Relaxed point defects in Ni7Si3 (C2/m)

Each is one defect in a periodic cell, named by the atoms that it adds and removes. Nearby atoms may have rearranged, and its site needn't be the most stable one. Unless it was free, the lattice is the bulk crystal's, which may come from another functional.

One interstitial C atom (CNi42Si18), relaxed in r2SCAN with the lattice free:
61
Lattice="4.9822 5.4854 4.745 -9.9644 0 -9.49 -2.4018 0 9.5176" pbc="T T T"
Ni -8.2 0.027 -6.474
Si -7.139 1.831 -5.528
Ni -6.639 0.024 -4.139
Ni -6.639 3.637 -4.139
Ni -4.339 0.019 -3.087
Ni -8.008 1.831 -3.057
Ni -4.339 3.643 -3.087
Si -5.589 1.831 -2.385
Si -5.579 5.417 -2.286
Ni -9.395 0.005 -1.677
Ni -6.828 0.033 -1.652
Ni -3.173 1.831 -1.671
Ni -6.828 3.629 -1.652
Si -8.292 1.831 -0.772
Si -2.235 3.727 -0.765
Ni -4.546 3.671 -0.604
Ni -6.18 1.831 0.009
Ni -1.751 1.831 0.532
Ni -7.815 3.671 0.623
Si -4.069 1.831 0.79
Si -4.018 5.468 0.79
Ni -5.532 0.033 1.67
Ni -2.965 0.005 1.696
Ni -9.187 1.831 1.69
Ni 0.549 1.831 1.739
Ni -5.532 3.629 1.67
Ni -2.965 3.657 1.696
Si -6.781 5.417 2.305
Si -6.772 1.831 2.404
Si -0.597 3.73 2.459
Ni 1.765 3.634 3.016
Ni -8.022 0.019 3.105
Ni -4.352 1.831 3.076
Ni -1.762 1.831 3.063
Ni -8.022 3.643 3.105
Si -3.36 3.679 3.973
Si 2.747 5.419 3.98
Ni 0.436 5.476 4.141
Ni -5.722 0.024 4.157
Ni 0.481 1.831 4.22
Ni -5.722 3.637 4.157
Ni -1.198 0.008 4.754
Ni -7.381 1.831 4.768
Ni -1.198 3.654 4.754
Ni -7.381 5.453 4.768
Ni -2.877 1.831 5.289
Ni -2.832 5.476 5.368
Si -5.221 1.831 5.546
Si 0.964 3.679 5.535
Si -5.143 5.419 5.528
Ni -0.634 1.831 6.445
Ni -4.161 0.027 6.493
Ni -4.161 3.634 6.493
Si -1.799 3.73 7.05
Ni -2.945 1.831 7.77
Ni 0.569 3.657 7.813
Si 1.622 5.468 8.718
Ni -0.645 1.831 8.977
C -2.399 1.831 9.513
Ni -2.399 3.693 9.513
Si -0.161 3.727 10.273

One interstitial H atom (HNi56Si24), relaxed in r2SCAN with the lattice free:
81
Lattice="-12.2978 0 -0.0349 13.4679 -7.2789 -4.7064 -26.9358 0 9.4127" pbc="T T T"
Ni 7.945 -7.278 -3.069
Ni 1.781 -5.463 -3.079
Ni 4.352 -5.463 -3.05
Si 6.736 -5.463 -2.362
Ni -3.176 -5.463 -1.706
Ni -0.604 -5.463 -1.698
Ni -6.771 -3.646 -1.688
Ni 2.964 -3.641 -1.702
Si -8.286 -5.463 -0.804
Si -2.179 -3.62 -0.775
Si -8.308 -1.824 -0.788
Ni -10.603 -5.463 -0.616
Ni -4.513 -3.642 -0.62
Ni 1.64 -1.818 -0.616
Ni -6.146 -5.463 -0.026
H 0.003 -5.463 -0.008
Ni 0.003 -3.632 -0.008
Ni -6.146 -1.82 -0.026
Ni -1.689 -5.463 0.565
Ni -7.779 -3.642 0.569
Ni -13.932 -1.818 0.565
Ni -7.786 -0.001 0.565
Si -10.113 -3.62 0.724
Si -3.984 -1.824 0.737
Si -10.133 -0.01 0.724
Si -4.006 -5.463 0.753
Ni -11.688 -5.463 1.647
Ni -5.521 -3.646 1.637
Ni -11.654 -1.83 1.608
Ni -9.116 -5.463 1.655
Ni -15.256 -3.641 1.651
Ni -9.092 -1.817 1.675
Ni -15.261 -0.003 1.652
Si -6.73 -5.463 2.346
Si -6.731 -1.823 2.345
Si -12.881 -0.025 2.303
Si -12.879 -3.622 2.352
Ni -20.237 -7.278 3.018
Ni -16.644 -5.463 2.999
Ni -14.073 -5.463 3.028
Ni -20.237 -3.647 3.018
Ni -10.499 -3.644 3.003
Ni -16.668 -1.83 2.98
Ni -14.106 -1.817 3.048
Ni -20.239 0 3.019
Ni -10.504 -0.005 3.004
Si -21.767 -5.463 3.906
Si -15.627 -3.637 3.931
Si -21.776 -1.823 3.919
Si -15.646 -0.026 3.931
Ni -11.813 -5.463 4.121
Ni -17.973 -3.646 4.09
Ni -11.828 -1.828 4.09
Ni -17.981 -0.005 4.086
Ni -13.465 -7.278 4.698
Ni -19.614 -5.463 4.681
Ni -13.465 -3.648 4.698
Ni -19.614 -1.827 4.681
Ni -13.465 -0.015 4.698
Ni -15.117 -5.463 5.275
Ni -21.254 -3.646 5.272
Ni -27.399 -1.828 5.272
Ni -21.247 -0.005 5.275
Si -23.601 -3.637 5.431
Si -17.452 -1.823 5.443
Si -23.581 -0.026 5.431
Si -17.461 -5.463 5.456
Ni -18.991 -3.647 6.344
Ni -25.121 -1.817 6.314
Ni -18.989 0 6.343
Ni -28.729 -3.644 6.359
Ni -22.56 -1.83 6.381
Ni -28.724 -0.005 6.358
Si -26.349 -3.622 7.009
Si -20.199 -1.823 7.051
Si -26.347 -0.025 7.059
Ni -30.136 -1.817 7.687
Ni -23.967 -0.003 7.709
Ni -27.574 -1.83 7.754
Si -29.095 -0.01 8.637
Ni -31.441 -0.001 8.796

One interstitial N atom (NNi56Si24), relaxed in r2SCAN with the lattice free:
81
Lattice="-12.3509 0.0045 -0.0179 -13.53 -7.2828 4.7325 -27.0655 0.0104 9.4657" pbc="T T T"
Ni -11.714 -1.805 1.591
Ni -9.137 -1.823 1.617
Si -6.758 -1.821 2.341
Si -12.963 -0.005 2.348
Si -12.935 -3.583 2.399
Ni -20.278 -3.68 3.035
Ni -10.523 -3.631 3.027
Ni -16.759 -1.819 3.005
Ni -20.321 -0.002 3.046
Ni -14.235 -1.805 3.058
Si -21.674 -1.888 3.83
Si -15.697 -3.633 3.95
Si -21.852 -5.444 3.95
Ni -12.042 -1.901 4.043
Ni -11.88 -5.435 4.134
Ni -18.022 -3.65 4.132
Ni -19.672 -5.462 4.698
Ni -19.627 -1.825 4.705
N -22.788 -0.898 4.708
Ni -25.929 -3.661 4.762
Ni -21.344 -7.254 5.317
Ni -15.192 -5.482 5.306
Ni -21.335 -3.639 5.305
Ni -27.526 -1.808 5.313
Si -23.696 -7.262 5.432
Si -17.53 -5.461 5.486
Si -23.713 -3.626 5.462
Si -17.489 -1.81 5.483
Ni -28.868 -7.274 6.406
Ni -19.074 -7.271 6.367
Ni -25.27 -5.465 6.366
Ni -22.677 -5.435 6.411
Ni -28.838 -3.638 6.401
Ni -19.066 -3.632 6.381
Ni -25.255 -1.794 6.37
Ni -18.991 0.004 6.376
Ni -22.67 -1.846 6.515
Si -20.309 -5.449 7.041
Si -26.446 -3.635 7.125
Si -20.263 -1.796 7.085
Ni -24.086 -7.238 7.651
Ni -30.269 -5.442 7.747
Ni -30.238 -1.806 7.743
Ni -27.69 -5.452 7.785
Ni -33.836 -3.614 7.782
Ni -24.079 -3.649 7.755
Ni -27.682 -1.813 7.799
Ni -33.862 0.008 7.825
Si -29.267 -7.274 8.683
Si -35.393 -5.453 8.687
Si -29.225 -3.623 8.68
Si -35.41 -1.817 8.716
Si -29.223 0.011 8.684
Ni -31.581 -7.272 8.835
Ni -25.412 -1.83 8.849
Ni -31.577 0.003 8.843
Ni -25.421 -5.445 8.861
Ni -31.564 -3.602 8.86
Ni -33.178 -5.419 9.386
Ni -27.128 -7.259 9.461
Ni -27.084 -3.622 9.468
Ni -33.239 -1.806 9.461
Ni -28.733 -5.434 10.034
Ni -34.875 -3.649 10.032
Ni -41.065 -1.79 10.038
Ni -34.713 -7.183 10.123
Si -31.059 -5.451 10.216
Si -37.254 -3.635 10.198
Si -31.069 -1.802 10.215
Si -37.432 -7.192 10.318
Ni -42.347 -7.261 11.143
Ni -36.233 -5.452 11.139
Ni -38.828 -5.4 11.113
Ni -42.398 -3.616 11.129
Ni -32.619 -3.649 11.116
Si -39.998 -7.263 11.825
Si -33.821 -5.501 11.767
Ni -37.619 -7.261 12.549
Ni -43.774 -5.453 12.484
Ni -41.202 -5.424 12.516
Ni -40.582 -7.267 14.17

One interstitial O atom (Ni56OSi24), relaxed in r2SCAN with the lattice free:
81
Lattice="-12.4276 -0.0157 -0.0657 13.5891 -7.1959 -4.6853 -27.1965 -0.0525 9.3983" pbc="T T T"
Si 3.137 -7.175 -3.899
Ni 6.021 -6.966 -3.887
Ni 1.754 -5.364 -3.072
Ni -1.745 -7.212 -3.006
Ni 4.318 -5.409 -2.989
Si -5.586 -5.468 -2.363
Ni 2.962 -7.214 -1.66
Ni -3.188 -5.42 -1.712
Ni -0.611 -5.377 -1.671
Ni -6.823 -3.643 -1.678
Ni 3.007 -3.573 -1.673
Si -8.301 -1.82 -0.885
Si -8.407 -5.42 -0.766
Si -2.208 -3.589 -0.767
Ni 1.429 -1.867 -0.839
Ni 1.646 -5.383 -0.578
Ni -4.546 -3.626 -0.605
Ni -0.005 -7.206 0.003
Ni -6.212 -5.412 -0.011
Ni -0.051 -3.626 0.021
Ni -6.184 -1.806 -0.029
O -9.081 -0.888 0.336
Ni -1.697 -5.418 0.578
Ni -7.888 -3.599 0.585
Ni -14.061 -1.835 0.613
Ni -7.84 -7.205 0.673
Si -10.267 -3.566 0.69
Si -3.985 -1.784 0.718
Si -4.047 -5.433 0.751
Ni -11.729 -1.82 1.528
Ni -5.53 -7.222 1.603
Ni -11.86 -5.42 1.594
Ni -15.45 -3.635 1.635
Ni -5.386 -0.015 1.609
Ni -15.418 -7.234 1.663
Ni -9.247 -5.4 1.654
Ni -5.6 -3.618 1.653
Ni -9.198 -1.93 1.982
Si -6.822 -5.457 2.334
Si -13.026 -3.61 2.317
Si -19.193 -1.793 2.311
Si -13.002 -0.038 2.331
Ni -16.817 -5.436 2.981
Ni -14.223 -5.446 3.019
Ni -20.401 -3.673 3.043
Ni -10.615 -3.687 3.03
Ni -16.808 -1.836 2.952
Ni -20.55 -7.251 3.074
Ni -14.281 -1.84 3.077
Ni -20.49 -0.035 3.12
Si -21.997 -5.515 3.9
Si -15.766 -3.629 3.931
Si -15.783 -0.043 3.95
Ni -11.986 -1.855 3.997
Ni -18.162 -0.036 4.014
Ni -11.935 -5.501 4.109
Ni -18.111 -3.61 4.093
Si -22.052 -1.863 4.058
Ni -19.713 -5.396 4.618
Ni -13.595 -3.665 4.679
Ni -19.818 -1.858 4.7
Ni -15.269 -5.436 5.283
Ni -21.465 -3.719 5.291
Ni -27.655 -1.849 5.293
Si -23.792 -0.05 5.286
Si -17.598 -5.476 5.441
Si -23.842 -3.665 5.384
Si -17.612 -1.815 5.424
Ni -25.318 -1.882 6.174
Ni -29.05 -3.655 6.323
Ni -22.771 -1.865 6.347
Ni -19.193 -3.671 6.351
Si -26.647 -3.579 7.005
Si -32.833 -1.84 6.991
Si -26.618 -0.109 7.017
Ni -24.26 -0.046 7.45
Ni -30.495 -1.867 7.629
Ni -28.019 -1.855 7.76
Si -29.455 -0.074 8.648
Ni -31.801 -0.06 8.672
Ni -27.266 -0.054 9.375

One interstitial Be atom (BeNi56Si24), relaxed in r2SCAN with the lattice free:
81
Lattice="-12.344 0 -0.1072 13.4904 -7.2695 -4.6691 -26.9809 0 9.3381" pbc="T T T"
Be 6.116 -5.456 -3.345
Ni 4.094 -5.456 -3.155
Ni 1.662 -5.456 -3.127
Ni 7.858 -7.107 -3.041
Ni -6.762 -7.084 -1.832
Ni -6.762 -3.828 -1.832
Ni 2.949 -3.639 -1.757
Si -5.117 -5.456 -1.669
Ni -2.96 -5.456 -1.671
Ni -0.539 -5.456 -1.692
Si -8.339 -5.456 -0.921
Si -8.324 -1.859 -0.945
Si -2.113 -3.59 -0.753
Ni 1.631 -1.83 -0.658
Ni 1.685 -5.456 -0.599
Ni -4.459 -3.614 -0.562
Ni -6.168 -1.829 -0.098
Ni 0.026 -7.266 -0.009
Ni 0.026 -3.646 -0.009
Ni -6.305 -5.456 0.15
Ni -7.881 -0.053 0.415
Ni -13.983 -5.456 0.483
Ni -7.85 -3.595 0.458
Ni -13.988 -1.811 0.519
Si -10.161 -3.632 0.646
Si -10.234 -0.044 0.602
Si -4.034 -5.456 0.806
Si -4.037 -1.78 0.789
Ni -11.693 -5.456 1.549
Ni -11.696 -1.839 1.523
Ni -9.099 -5.456 1.589
Ni -15.333 -3.63 1.59
Ni -9.142 -1.799 1.589
Ni -15.316 -0.002 1.605
Ni -5.579 -3.581 1.662
Si -19.072 -5.456 2.24
Si -12.922 -7.264 2.265
Si -12.922 -3.648 2.265
Si -6.776 -1.727 2.281
Si -12.926 -0.05 2.262
Ni -20.27 -3.584 2.855
Ni -10.513 -3.638 2.938
Ni -16.727 -1.798 2.927
Ni -10.542 -0.003 2.912
Ni -16.725 -5.456 2.965
Ni -14.152 -5.456 2.97
Ni -14.158 -1.836 3.002
Si -21.814 -1.783 3.724
Si -21.83 -5.456 3.78
Si -15.688 -3.616 3.882
Si -15.604 -0.052 3.916
Ni -11.876 -5.456 4.035
Ni -11.86 -1.812 4.011
Ni -18.007 -3.613 4.053
Ni -17.95 -0.028 4.107
Ni -19.58 -5.456 4.402
Ni -13.531 -7.265 4.641
Ni -13.531 -3.646 4.641
Ni -19.658 -1.813 4.571
Ni -21.371 -3.589 5.084
Ni -21.341 -0.047 5.127
Ni -15.198 -5.456 5.222
Ni -27.478 -1.831 5.188
Si -23.724 -3.598 5.271
Si -23.651 -0.01 5.315
Si -17.524 -5.456 5.433
Si -17.528 -1.862 5.458
Ni -25.186 -1.803 6.192
Ni -19.123 -3.805 6.297
Ni -28.806 -3.64 6.274
Ni -22.633 -1.843 6.258
Ni -19.069 -0.061 6.332
Ni -28.823 -0.012 6.259
Si -26.416 -3.592 6.931
Si -20.266 -1.915 6.95
Ni -33.761 -0.058 7.524
Ni -30.217 -1.844 7.596
Ni -24.003 -0.004 7.607
Ni -27.649 -1.806 7.671
Si -29.179 -0.026 8.551
Ni -31.497 -0.029 8.722

One interstitial Li atom (LiNi56Si24), relaxed in r2SCAN with the lattice free:
81
Lattice="-12.3442 0 -0.1052 13.4914 -7.2775 -4.6759 -26.9828 0 9.3519" pbc="T T T"
Li 6.105 -5.462 -3.363
Ni 4.049 -5.462 -3.15
Ni 1.638 -5.462 -3.132
Ni 7.887 -7.154 -3.029
Ni -6.759 -7.143 -1.792
Ni -6.759 -3.78 -1.792
Ni 2.943 -3.645 -1.761
Si -5.121 -5.462 -1.684
Ni -2.962 -5.462 -1.679
Ni -0.536 -5.462 -1.69
Si -8.319 -5.462 -0.937
Si -8.318 -1.874 -0.946
Si -2.107 -3.596 -0.761
Ni 1.636 -1.836 -0.651
Ni 1.693 -5.462 -0.598
Ni -4.444 -3.632 -0.553
Ni -12.318 -7.274 -0.112
Ni -12.318 -3.649 -0.112
Ni -6.143 -1.837 -0.111
Ni -6.297 -5.462 0.142
Ni -7.885 -0.102 0.407
Ni -13.983 -5.462 0.483
Ni -7.848 -3.6 0.477
Ni -13.994 -1.812 0.512
Si -10.23 -0.044 0.603
Si -10.162 -3.643 0.651
Si -4.03 -5.462 0.817
Si -4.033 -1.784 0.798
Ni -11.711 -1.839 1.529
Ni -11.693 -5.462 1.552
Ni -9.102 -5.462 1.607
Ni -15.327 -3.634 1.596
Ni -9.165 -1.81 1.597
Ni -15.312 0 1.61
Ni -5.57 -3.589 1.669
Si -19.078 -5.462 2.231
Si -6.804 -1.741 2.229
Si -12.92 -7.268 2.273
Si -12.92 -3.655 2.273
Si -12.93 -0.05 2.268
Ni -20.27 -3.587 2.869
Ni -10.517 -3.637 2.943
Ni -16.728 -1.803 2.944
Ni -10.549 -0.001 2.915
Ni -16.728 -5.462 2.972
Ni -14.153 -5.462 2.974
Ni -14.152 -1.839 3.003
Si -21.809 -1.772 3.73
Si -21.842 -5.462 3.793
Si -15.687 -3.622 3.884
Si -15.598 -0.05 3.915
Ni -11.881 -5.462 4.04
Ni -11.856 -1.81 4.025
Ni -18.003 -3.62 4.065
Ni -17.935 -0.014 4.123
Ni -19.572 -5.462 4.374
Ni -13.532 -7.274 4.647
Ni -13.532 -3.649 4.647
Ni -19.634 -1.809 4.565
Ni -21.377 -3.544 5.082
Ni -15.211 -5.462 5.224
Ni -27.485 -1.834 5.188
Ni -21.339 -0.046 5.153
Si -23.722 -3.602 5.279
Si -23.654 -0.003 5.327
Si -17.546 -5.462 5.447
Si -17.524 -1.862 5.474
Ni -25.202 -1.807 6.205
Ni -19.096 -3.769 6.323
Ni -28.803 -3.646 6.286
Ni -22.656 -1.836 6.273
Ni -19.061 -0.057 6.345
Ni -28.819 -0.012 6.272
Si -26.421 -3.596 6.944
Si -20.295 -1.905 6.905
Ni -33.761 -0.059 7.545
Ni -30.219 -1.843 7.62
Ni -24.008 -0.009 7.619
Ni -27.644 -1.807 7.679
Si -29.178 -0.024 8.56
Ni -31.494 -0.026 8.741

One interstitial B atom (BNi56Si24), relaxed in r2SCAN with the lattice free:
81
Lattice="-12.3406 0 -0.1204 13.4816 -7.2643 -4.646 -26.9632 0 9.292" pbc="T T T"
Ni -1.791 -7.261 -3.11
Ni 4.357 -5.466 -2.987
Ni 1.734 -5.253 -2.997
Si 0.599 -7.197 -2.396
Si -5.592 -5.504 -2.443
Ni -3.2 -5.461 -1.787
Ni 2.952 -7.242 -1.658
Ni -0.554 -5.331 -1.708
Ni -6.714 -3.645 -1.731
Ni 3.176 -3.645 -1.597
B 1.241 -3.645 -1.438
Si -2.127 -7.232 -0.857
Si -8.275 -5.496 -0.796
Si -2.145 -3.645 -0.841
Si -8.275 -1.794 -0.796
Ni -10.632 -5.437 -0.631
Ni -4.474 -3.645 -0.639
Ni -10.632 -1.853 -0.631
Ni -6.13 -5.452 -0.052
Ni -6.13 -1.838 -0.052
Ni -12.322 -0.026 -0.113
Ni -12.359 -3.645 -0.036
Ni -1.637 -5.463 0.543
Ni -7.793 -3.645 0.548
Ni -1.637 -1.827 0.543
Ni -7.791 -0.012 0.583
Si -3.968 -5.481 0.701
Si -3.968 -1.809 0.701
Si -10.177 -0.001 0.734
Si -10.169 -3.645 0.765
Ni -15.294 -3.645 1.513
Ni -11.712 -5.494 1.611
Ni -5.514 -3.645 1.615
Ni -11.712 -1.796 1.611
Ni -5.494 -0.026 1.583
Ni -9.134 -5.465 1.664
Ni -9.134 -1.824 1.664
Si -19.068 -5.457 2.207
Si -12.957 -3.645 2.165
Si -19.068 -1.833 2.207
Ni -16.656 -5.471 2.877
Ni -14.067 -5.518 2.913
Ni -20.297 -3.645 2.913
Ni -16.656 -1.819 2.877
Ni -14.067 -1.772 2.913
Ni -20.306 -0.025 2.943
Ni -10.561 -3.645 3.037
Si -21.838 -5.481 3.826
Si -15.617 -3.645 3.781
Si -21.838 -1.809 3.826
Ni -18.008 -0.004 3.939
Ni -24.149 -5.518 4.001
Ni -18.007 -3.645 3.978
Ni -24.149 -1.772 4.001
Ni -13.345 -3.645 4.41
Ni -25.804 0 4.533
Ni -19.674 -5.454 4.577
Ni -19.674 -1.836 4.577
Ni -15.171 -5.489 5.136
Ni -15.171 -1.801 5.136
Ni -21.326 -3.645 5.165
Ni -21.273 -0.014 5.229
Si -17.526 -5.509 5.313
Si -23.641 -3.645 5.344
Si -17.526 -1.781 5.313
Si -23.658 -0.025 5.38
Ni -29.017 -3.645 6.115
Si -26.857 -3.645 6.15
Ni -28.754 -0.029 6.182
Ni -18.975 0.001 6.229
Ni -19.103 -3.645 6.254
Ni -25.23 -2.036 6.295
Ni -22.607 -1.824 6.305
Si -32.555 -1.786 6.849
Si -26.364 -0.092 6.896
Ni -30.164 -1.829 7.505
Ni -27.517 -1.959 7.584
Ni -33.788 -0.001 7.589
Ni -24.011 -0.048 7.634
Si -29.09 -0.058 8.435
Ni -31.49 -0.022 8.585

One interstitial F atom (FNi56Si24), relaxed in r2SCAN with the lattice free:
81
Lattice="-12.3553 -0.0245 -0.0493 13.5104 -7.2674 -4.7227 -27.0496 -0.0601 9.455" pbc="T T T"
Ni 5.664 -7.276 -4.19
Si 3.316 -7.279 -3.953
Ni 1.925 -5.354 -3.229
Ni -1.967 -7.295 -3.073
Ni 4.411 -5.455 -3.064
Si 6.732 -5.434 -2.429
Si 0.606 -3.682 -2.386
Ni -3.333 -5.487 -1.776
Ni 3.048 -3.617 -1.759
Ni -6.728 -7.297 -1.71
Ni -0.873 -5.312 -1.674
Ni -6.774 -3.638 -1.707
Ni 3.149 -7.278 -1.648
F 0.764 -6.678 -1.618
Si -2.17 -7.279 -0.772
Si -8.239 -5.449 -0.835
Si -2.199 -3.691 -0.824
Si -8.339 -1.834 -0.821
Ni -4.525 -3.637 -0.627
Ni 1.693 -1.833 -0.604
Ni -10.492 -5.315 -0.521
Ni -6.122 -5.478 -0.037
Ni -0.005 -3.639 -0.014
Ni -6.196 -1.829 -0.04
Ni -1.739 -1.864 0.504
Ni -7.804 -7.281 0.567
Ni -13.994 -5.493 0.591
Ni -7.82 -3.656 0.565
Si -10.161 -7.305 0.724
Si -3.98 -5.479 0.74
Si -10.189 -3.593 0.8
Si -4.071 -1.854 0.764
Ni -11.695 -5.475 1.619
Ni -15.351 -3.686 1.64
Ni -5.553 -3.664 1.639
Ni -11.726 -1.825 1.615
Ni -5.61 -0.031 1.635
Ni -5.551 -7.305 1.655
Ni -9.137 -5.473 1.702
Ni -9.117 -1.821 1.703
Si -13.285 -0.175 1.711
Si -12.949 -7.316 2.317
Si -6.783 -5.486 2.32
Si -12.925 -3.675 2.317
Si -19.1 -1.888 2.324
Ni -20.324 -7.331 3.024
Ni -16.753 -5.51 2.984
Ni -14.183 -5.48 3.049
Ni -20.323 -3.688 3.027
Ni -10.538 -3.646 3.044
Ni -16.729 -1.862 3.003
Ni -14.155 -1.873 3.019
Si -15.683 -7.319 3.898
Si -21.872 -5.517 3.91
Si -15.702 -3.695 3.928
Si -21.854 -1.869 3.951
Ni -11.85 -5.484 4.062
Ni -18.059 -3.676 4.092
Ni -24.203 -1.877 4.111
Ni -18.02 -0.053 4.121
Ni -13.437 -7.317 4.587
Ni -19.705 -5.515 4.679
Ni -13.535 -3.658 4.676
Ni -19.701 -1.856 4.697
Ni -25.939 -0.122 4.896
Ni -27.528 -5.57 5.293
Ni -21.345 -3.697 5.286
Ni -15.207 -1.886 5.283
Si -17.553 -5.492 5.445
Si -23.699 -3.694 5.427
Si -17.549 -1.852 5.476
Ni -28.896 -3.692 6.306
Ni -19.087 -3.667 6.363
Ni -25.25 -1.939 6.369
Ni -22.649 -1.859 6.389
Ni -28.841 -0.066 6.355
Si -32.619 -1.87 7.049
Ni -30.231 -1.887 7.719
Ni -27.651 -1.907 7.734
Ni -24.067 -0.056 7.725
Ni -31.557 -0.078 8.844
